Relaxed structures from a DFT study of interstitial Mo at the Lomer edge dislocation in Si (Fd-3m)

They can include metastable forms and reference structures, such as a clean host or a free molecule. Learned potentials proposed many of the starting structures, and made any amorphous part.

The defect in the dipole's cell (MoSi560, charge +2), relaxed in r2SCAN:
561
Lattice="19.118 -19.3038 -1.9265 19.1181 19.3038 1.9234 0 0 15.3992" pbc="T T T"
Si 19.195 -17.252 -0.001
Si 21.212 -15.866 -0.001
Si 17.384 -15.843 0
Si 15.896 -11.681 0.002
Si 19.629 -11.74 -0.001
Si 23.469 -11.734 -0.002
Si 12.125 -11.532 0.036
Si 25.449 -10.37 -0.002
Si 14.065 -10.279 0.006
Si 17.786 -10.317 0
Si 21.552 -10.345 -0.002
Si 8.271 -6.465 0.002
Si 12.111 -6.467 0
Si 15.821 -6.307 0
Si 19.526 -6.195 -0.001
Si 23.395 -6.167 -0.002
Si 27.351 -6.039 -0.002
Si 31.277 -6.04 -0.002
Si 10.192 -5.231 0
Si 6.489 -5.016 0.001
Si 13.896 -5.018 -0.001
Si 17.577 -4.814 -0.001
Si 21.393 -4.809 -0.002
Si 25.29 -4.742 -0.002
Si 33.338 -4.745 -0.002
Si 29.313 -4.578 -0.002
Si 9.002 -1.24 0
Si 11.384 -1.24 0.001
Si 5.411 -0.762 0.001
Si 14.974 -0.762 -0.001
Si 1.543 -0.709 0
Si 18.846 -0.712 0
Si 22.72 -0.67 -0.001
Si 35.911 -0.671 -0.003
Si 26.645 -0.551 -0.002
Si 31.987 -0.565 -0.003
Si 18.85 -18.594 1.925
Si 17.58 -14.487 1.924
Si 21.395 -14.496 1.923
Si 19.532 -13.107 1.924
Si 23.395 -13.135 1.923
Si 15.829 -12.992 1.927
Si 10.188 -9.009 1.926
Si 14.049 -9 1.932
Si 17.782 -8.982 1.925
Si 21.551 -8.955 1.923
Si 25.449 -8.935 1.923
Si 29.313 -8.929 1.923
Si 8.261 -7.737 1.928
Si 12.123 -7.744 1.922
Si 15.898 -7.616 1.926
Si 19.628 -7.561 1.924
Si 23.471 -7.569 1.923
Si 27.376 -7.486 1.923
Si 10.192 -3.988 1.925
Si 6.582 -3.716 1.926
Si 13.802 -3.718 1.924
Si 17.383 -3.459 1.924
Si 21.211 -3.438 1.922
Si 25.161 -3.345 1.923
Si 33.468 -3.349 1.923
Si 29.316 -3.117 1.922
Si 8.504 -2.473 1.925
Si 11.881 -2.473 1.925
Si 4.985 -2.094 1.925
Si 15.4 -2.094 1.924
Si 19.197 -2.054 1.925
Si 23.056 -2.025 1.923
Si 35.57 -2.023 1.922
Si 27.06 -1.899 1.922
Si 31.57 -1.905 1.924
Si 7.938 1.897 1.925
Si 12.449 1.897 1.925
Si 3.936 2.022 1.925
Si 16.452 2.021 1.924
Si 20.315 2.051 1.924
Si 24.117 2.069 1.936
Si 34.515 2.093 1.924
Si 30.991 2.464 1.92
Si 10.193 3.113 1.925
Si 6.042 3.344 1.925
Si 14.346 3.343 1.925
Si 18.297 3.435 1.926
Si 22.136 3.451 1.932
Si 32.916 3.72 1.934
Si 29.353 4.043 1.905
Si 8.258 7.482 1.925
Si 12.132 7.482 1.925
Si 16.039 7.568 1.925
Si 19.882 7.56 1.926
Si 27.373 7.732 1.93
Si 10.195 8.925 1.925
Si 14.058 8.932 1.924
Si 17.957 8.955 1.924
Si 21.713 8.999 1.93
Si 25.46 9.02 1.922
Si 29.302 9.017 1.919
Si 23.681 12.999 1.925
Si 16.113 13.133 1.924
Si 19.976 13.111 1.925
Si 18.111 14.497 1.924
Si 21.926 14.491 1.924
Si 27.62 2.409 1.957
Si 25.675 3.736 1.976
Si 23.608 7.647 1.956
Si 19.202 -17.251 3.849
Si 21.216 -15.866 3.848
Si 17.394 -15.844 3.849
Si 15.895 -11.678 3.85
Si 19.629 -11.739 3.849
Si 23.469 -11.733 3.848
Si 25.449 -10.37 3.848
Si 14.05 -10.295 3.848
Si 17.785 -10.318 3.849
Si 21.553 -10.345 3.848
Si 12.112 -6.467 3.847
Si 19.529 -6.193 3.848
Si 23.396 -6.167 3.848
Si 27.351 -6.038 3.848
Si 31.277 -6.039 3.847
Si 13.897 -5.019 3.848
Si 17.578 -4.814 3.85
Si 21.395 -4.807 3.848
Si 25.29 -4.742 3.848
Si 33.338 -4.745 3.848
Si 29.314 -4.576 3.848
Si 9.002 -1.241 3.85
Si 11.383 -1.241 3.85
Si 14.972 -0.764 3.849
Si 18.844 -0.711 3.848
Si 35.908 -0.671 3.847
Si 31.972 -0.558 3.847
Si 26.654 -0.549 3.844
Si 7.544 0.548 3.85
Si 12.841 0.548 3.85
Si 10.194 4.572 3.85
Si 6.169 4.741 3.85
Si 14.219 4.739 3.85
Si 8.232 6.036 3.85
Si 12.156 6.035 3.85
Si 16.11 6.166 3.85
Si 17.957 10.345 3.85
Si 14.059 10.367 3.849
Si 16.038 11.731 3.849
Si 23.612 11.685 3.847
Si 12.131 11.817 3.849
Si 22.118 15.846 3.849
Si 18.293 15.867 3.849
Si 20.308 17.252 3.848
Si 12.121 -11.554 3.853
Si 10.196 -10.283 3.854
Si 8.272 -6.464 3.852
Si 15.823 -6.307 3.852
Si 10.193 -5.232 3.85
Si 6.488 -5.017 3.85
Si 5.411 -0.763 3.85
Si 1.542 -0.71 3.85
Si 22.711 -0.683 3.854
Si 3.603 0.669 3.85
Si 16.783 0.668 3.85
Si 20.658 0.707 3.851
Si 24.519 0.746 3.861
Si 34.101 0.762 3.85
Si 28.15 1.223 3.894
Si 30.524 1.238 3.857
Si 18.112 4.805 3.85
Si 21.929 4.81 3.853
Si 25.614 5.048 3.877
Si 33.018 5.024 3.853
Si 29.287 5.243 3.855
Si 19.977 6.192 3.85
Si 23.674 6.312 3.861
Si 27.386 6.496 3.87
Si 31.229 6.463 3.857
Si 21.72 10.329 3.855
Si 25.46 10.3 3.851
Si 19.874 11.747 3.851
Si 18.851 -18.594 5.773
Si 17.582 -14.486 5.773
Si 21.396 -14.496 5.773
Si 19.533 -13.107 5.773
Si 23.396 -13.135 5.773
Si 15.831 -12.992 5.773
Si 10.195 -8.997 5.774
Si 14.044 -9.01 5.774
Si 17.782 -8.982 5.773
Si 21.551 -8.954 5.773
Si 25.449 -8.935 5.773
Si 29.313 -8.929 5.773
Si 8.259 -7.74 5.775
Si 12.128 -7.738 5.774
Si 15.892 -7.624 5.774
Si 19.628 -7.561 5.773
Si 23.471 -7.569 5.773
Si 27.376 -7.485 5.773
Si 10.193 -3.987 5.774
Si 6.582 -3.717 5.775
Si 13.8 -3.721 5.774
Si 17.384 -3.458 5.773
Si 21.21 -3.442 5.776
Si 25.162 -3.342 5.77
Si 33.467 -3.347 5.772
Si 29.317 -3.115 5.772
Si 8.504 -2.473 5.774
Si 11.882 -2.473 5.775
Si 4.985 -2.095 5.775
Si 15.399 -2.096 5.774
Si 19.198 -2.053 5.775
Si 23.052 -2.029 5.778
Si 35.569 -2.022 5.773
Si 27.064 -1.897 5.774
Si 31.569 -1.901 5.775
Si 7.939 1.897 5.775
Si 12.446 1.897 5.774
Si 3.939 2.022 5.775
Si 16.447 2.02 5.775
Si 20.303 2.049 5.776
Si 24.099 2.094 5.775
Si 34.528 2.096 5.773
Si 27.622 2.488 5.791
Si 31.01 2.481 5.778
Si 10.192 3.112 5.775
Si 6.043 3.344 5.774
Si 14.342 3.343 5.775
Si 18.289 3.435 5.775
Si 22.114 3.455 5.778
Si 25.695 3.719 5.78
Si 32.933 3.721 5.776
Si 29.319 3.99 5.778
Si 8.258 7.482 5.774
Si 12.131 7.482 5.775
Si 16.037 7.568 5.775
Si 19.879 7.562 5.775
Si 23.608 7.63 5.78
Si 27.38 7.765 5.791
Si 10.194 8.925 5.774
Si 14.057 8.933 5.774
Si 17.954 8.955 5.774
Si 21.718 8.989 5.776
Si 25.451 9.017 5.776
Si 23.681 12.998 5.772
Si 16.113 13.133 5.774
Si 19.975 13.113 5.775
Si 18.11 14.499 5.774
Si 21.926 14.49 5.773
Si 19.202 -17.251 7.697
Si 21.216 -15.866 7.698
Si 17.393 -15.844 7.696
Si 15.895 -11.678 7.697
Si 19.629 -11.74 7.697
Si 23.469 -11.733 7.698
Si 12.121 -11.554 7.699
Si 25.449 -10.37 7.698
Si 10.196 -10.282 7.695
Si 14.05 -10.295 7.7
Si 17.785 -10.317 7.698
Si 21.552 -10.345 7.697
Si 8.272 -6.464 7.698
Si 12.111 -6.468 7.701
Si 15.822 -6.307 7.696
Si 19.526 -6.197 7.698
Si 23.397 -6.165 7.697
Si 27.352 -6.038 7.698
Si 31.276 -6.039 7.698
Si 10.193 -5.231 7.699
Si 6.488 -5.017 7.7
Si 13.896 -5.02 7.701
Si 17.578 -4.814 7.698
Si 21.392 -4.812 7.699
Si 25.293 -4.738 7.697
Si 33.337 -4.744 7.697
Si 29.314 -4.576 7.698
Si 9.002 -1.241 7.699
Si 11.383 -1.241 7.7
Si 5.411 -0.763 7.7
Si 14.972 -0.764 7.699
Si 1.542 -0.71 7.699
Si 18.843 -0.712 7.699
Si 22.718 -0.671 7.699
Si 35.908 -0.67 7.697
Si 26.66 -0.548 7.697
Si 31.968 -0.55 7.697
Si 7.544 0.548 7.7
Si 12.84 0.548 7.699
Si 3.603 0.67 7.7
Si 16.782 0.668 7.699
Si 20.655 0.707 7.7
Si 24.528 0.762 7.699
Si 34.101 0.763 7.697
Si 28.126 1.234 7.697
Si 30.508 1.238 7.696
Si 10.193 4.572 7.699
Si 6.17 4.741 7.699
Si 14.217 4.74 7.7
Si 18.109 4.806 7.7
Si 21.924 4.816 7.699
Si 25.603 5.026 7.698
Si 33.02 5.028 7.697
Si 29.315 5.247 7.696
Si 8.232 6.035 7.699
Si 12.155 6.035 7.699
Si 16.108 6.166 7.7
Si 19.973 6.194 7.7
Si 23.675 6.311 7.699
Si 27.389 6.471 7.699
Si 31.237 6.476 7.699
Si 17.956 10.346 7.699
Si 21.72 10.327 7.699
Si 25.452 10.304 7.698
Si 14.058 10.367 7.699
Si 16.037 11.731 7.699
Si 19.874 11.745 7.699
Si 23.608 11.689 7.699
Si 12.131 11.818 7.699
Si 22.118 15.845 7.699
Si 18.292 15.868 7.699
Si 20.308 17.251 7.698
Si 18.849 -18.594 9.622
Si 17.579 -14.488 9.621
Si 21.394 -14.496 9.622
Si 19.531 -13.107 9.622
Si 23.395 -13.135 9.623
Si 15.828 -12.993 9.62
Si 10.187 -9.01 9.623
Si 14.048 -9.001 9.616
Si 17.781 -8.983 9.623
Si 21.551 -8.955 9.622
Si 25.449 -8.935 9.623
Si 29.313 -8.929 9.623
Si 8.261 -7.737 9.623
Si 12.122 -7.744 9.627
Si 15.897 -7.616 9.624
Si 19.627 -7.561 9.624
Si 23.471 -7.569 9.622
Si 27.376 -7.485 9.623
Si 10.192 -3.987 9.624
Si 6.582 -3.716 9.625
Si 13.801 -3.718 9.624
Si 17.383 -3.459 9.623
Si 21.209 -3.441 9.621
Si 25.162 -3.342 9.624
Si 33.467 -3.347 9.622
Si 29.317 -3.115 9.622
Si 8.504 -2.472 9.624
Si 11.88 -2.473 9.625
Si 4.985 -2.094 9.625
Si 15.399 -2.094 9.624
Si 19.196 -2.054 9.624
Si 23.053 -2.029 9.62
Si 35.569 -2.022 9.621
Si 27.064 -1.897 9.621
Si 31.569 -1.901 9.619
Si 7.939 1.897 9.624
Si 12.447 1.897 9.624
Si 3.939 2.022 9.624
Si 16.447 2.02 9.624
Si 20.304 2.05 9.623
Si 24.099 2.095 9.623
Si 34.527 2.096 9.62
Si 27.622 2.487 9.603
Si 31.009 2.48 9.614
Si 10.192 3.112 9.624
Si 6.044 3.344 9.624
Si 14.342 3.343 9.625
Si 18.289 3.435 9.624
Si 22.114 3.456 9.621
Si 25.695 3.719 9.616
Si 32.933 3.72 9.617
Si 29.318 3.989 9.614
Si 8.257 7.483 9.624
Si 12.131 7.482 9.624
Si 16.037 7.568 9.624
Si 19.879 7.562 9.624
Si 23.607 7.631 9.618
Si 27.379 7.765 9.607
Si 10.194 8.925 9.624
Si 14.057 8.933 9.624
Si 17.954 8.955 9.625
Si 21.718 8.99 9.621
Si 25.451 9.018 9.62
Si 23.68 12.999 9.624
Si 16.113 13.134 9.624
Si 19.975 13.113 9.623
Si 18.11 14.499 9.623
Si 21.926 14.491 9.624
Si 19.194 -17.251 11.548
Si 21.211 -15.866 11.547
Si 17.383 -15.842 11.545
Si 15.895 -11.683 11.544
Si 19.628 -11.741 11.547
Si 23.468 -11.734 11.547
Si 12.123 -11.535 11.518
Si 25.449 -10.37 11.548
Si 14.063 -10.28 11.543
Si 17.785 -10.318 11.548
Si 21.552 -10.345 11.547
Si 8.271 -6.465 11.549
Si 12.111 -6.467 11.549
Si 15.821 -6.307 11.549
Si 19.527 -6.194 11.549
Si 23.395 -6.167 11.547
Si 27.351 -6.038 11.548
Si 31.277 -6.039 11.548
Si 10.192 -5.231 11.549
Si 6.488 -5.016 11.55
Si 13.896 -5.018 11.55
Si 17.577 -4.813 11.549
Si 21.395 -4.807 11.549
Si 25.29 -4.742 11.547
Si 33.338 -4.745 11.546
Si 29.313 -4.576 11.547
Si 9.002 -1.24 11.549
Si 11.383 -1.24 11.55
Si 14.973 -0.763 11.549
Si 1.542 -0.709 11.55
Si 18.844 -0.711 11.549
Si 22.711 -0.682 11.544
Si 35.908 -0.671 11.546
Si 31.972 -0.558 11.546
Si 7.544 0.549 11.55
Si 12.841 0.548 11.549
Si 3.603 0.67 11.55
Si 16.783 0.668 11.549
Si 20.657 0.707 11.547
Si 24.52 0.747 11.538
Si 34.101 0.762 11.543
Si 28.15 1.222 11.5
Si 30.523 1.237 11.535
Si 10.194 4.572 11.549
Si 6.169 4.741 11.549
Si 14.219 4.74 11.55
Si 18.112 4.805 11.549
Si 21.929 4.81 11.546
Si 25.614 5.048 11.519
Si 33.017 5.024 11.539
Si 29.286 5.244 11.534
Si 8.231 6.036 11.549
Si 12.156 6.035 11.549
Si 16.11 6.166 11.549
Si 19.977 6.192 11.549
Si 23.673 6.312 11.537
Si 27.386 6.496 11.528
Si 31.229 6.463 11.541
Si 17.957 10.346 11.549
Si 21.719 10.33 11.542
Si 25.459 10.3 11.545
Si 14.059 10.367 11.549
Si 16.038 11.732 11.549
Si 19.874 11.747 11.547
Si 23.612 11.685 11.549
Si 12.131 11.818 11.549
Si 22.118 15.847 11.549
Si 18.293 15.867 11.549
Si 20.307 17.252 11.548
Si 5.411 -0.762 11.55
Si 26.654 -0.55 11.551
Si 27.622 2.412 13.436
Si 25.675 3.736 13.419
Si 23.608 7.648 13.442
Si 18.85 -18.594 13.473
Si 17.589 -14.494 13.472
Si 21.397 -14.498 13.473
Si 19.536 -13.106 13.473
Si 23.396 -13.135 13.473
Si 15.847 -12.988 13.473
Si 10.186 -9.006 13.474
Si 14.043 -9.006 13.474
Si 17.779 -8.984 13.473
Si 21.549 -8.955 13.472
Si 25.448 -8.936 13.472
Si 29.313 -8.929 13.473
Si 8.258 -7.737 13.475
Si 12.122 -7.741 13.474
Si 15.893 -7.619 13.474
Si 19.626 -7.561 13.473
Si 23.469 -7.569 13.472
Si 27.376 -7.486 13.472
Si 10.192 -3.987 13.474
Si 6.583 -3.717 13.475
Si 13.801 -3.718 13.474
Si 17.383 -3.458 13.473
Si 21.211 -3.438 13.475
Si 25.161 -3.345 13.472
Si 33.468 -3.349 13.471
Si 29.316 -3.117 13.473
Si 8.504 -2.472 13.474
Si 11.881 -2.473 13.475
Si 4.985 -2.094 13.475
Si 15.399 -2.094 13.474
Si 19.197 -2.053 13.474
Si 23.056 -2.024 13.473
Si 35.57 -2.022 13.472
Si 27.06 -1.9 13.473
Si 31.57 -1.905 13.47
Si 7.938 1.897 13.474
Si 12.449 1.897 13.474
Si 3.936 2.022 13.474
Si 16.453 2.021 13.474
Si 20.315 2.05 13.474
Si 24.118 2.07 13.463
Si 34.514 2.093 13.47
Si 30.991 2.462 13.472
Si 10.193 3.113 13.474
Si 6.042 3.345 13.474
Si 14.346 3.343 13.475
Si 18.297 3.435 13.474
Si 22.136 3.45 13.467
Si 32.914 3.72 13.459
Si 29.355 4.045 13.484
Si 8.258 7.482 13.474
Si 12.132 7.482 13.474
Si 16.039 7.568 13.474
Si 19.881 7.56 13.473
Si 27.371 7.732 13.469
Si 10.194 8.925 13.474
Si 14.058 8.933 13.474
Si 17.956 8.955 13.475
Si 21.712 8.999 13.468
Si 25.459 9.021 13.474
Si 29.301 9.016 13.478
Si 23.681 12.999 13.472
Si 16.114 13.133 13.474
Si 19.976 13.111 13.473
Si 18.111 14.498 13.474
Si 21.926 14.491 13.473
Si 7.544 0.549 15.399
Si 12.841 0.548 15.399
Si 3.603 0.67 15.4
Si 16.785 0.668 15.399
Si 20.659 0.708 15.399
Si 24.535 0.761 15.399
Si 34.103 0.761 15.396
Si 28.179 1.179 15.396
Si 30.542 1.228 15.396
Mo 27.534 3.848 15.398
Si 10.195 4.573 15.399
Si 6.17 4.741 15.399
Si 14.223 4.739 15.399
Si 18.12 4.802 15.399
Si 21.942 4.797 15.399
Si 25.462 5.015 15.397
Si 33.054 4.994 15.396
Si 29.452 5.36 15.392
Si 8.232 6.035 15.399
Si 12.159 6.035 15.399
Si 16.116 6.167 15.399
Si 19.987 6.193 15.399
Si 23.631 6.387 15.399
Si 27.418 6.468 15.399
Si 31.381 6.561 15.402
Si 17.957 10.346 15.399
Si 21.723 10.326 15.398
Si 25.455 10.302 15.398
Si 14.059 10.367 15.399
Si 16.038 11.732 15.399
Si 19.876 11.745 15.399
Si 23.61 11.689 15.398
Si 12.131 11.817 15.399
Si 22.119 15.846 15.399
Si 18.294 15.867 15.399
Si 20.308 17.252 15.398
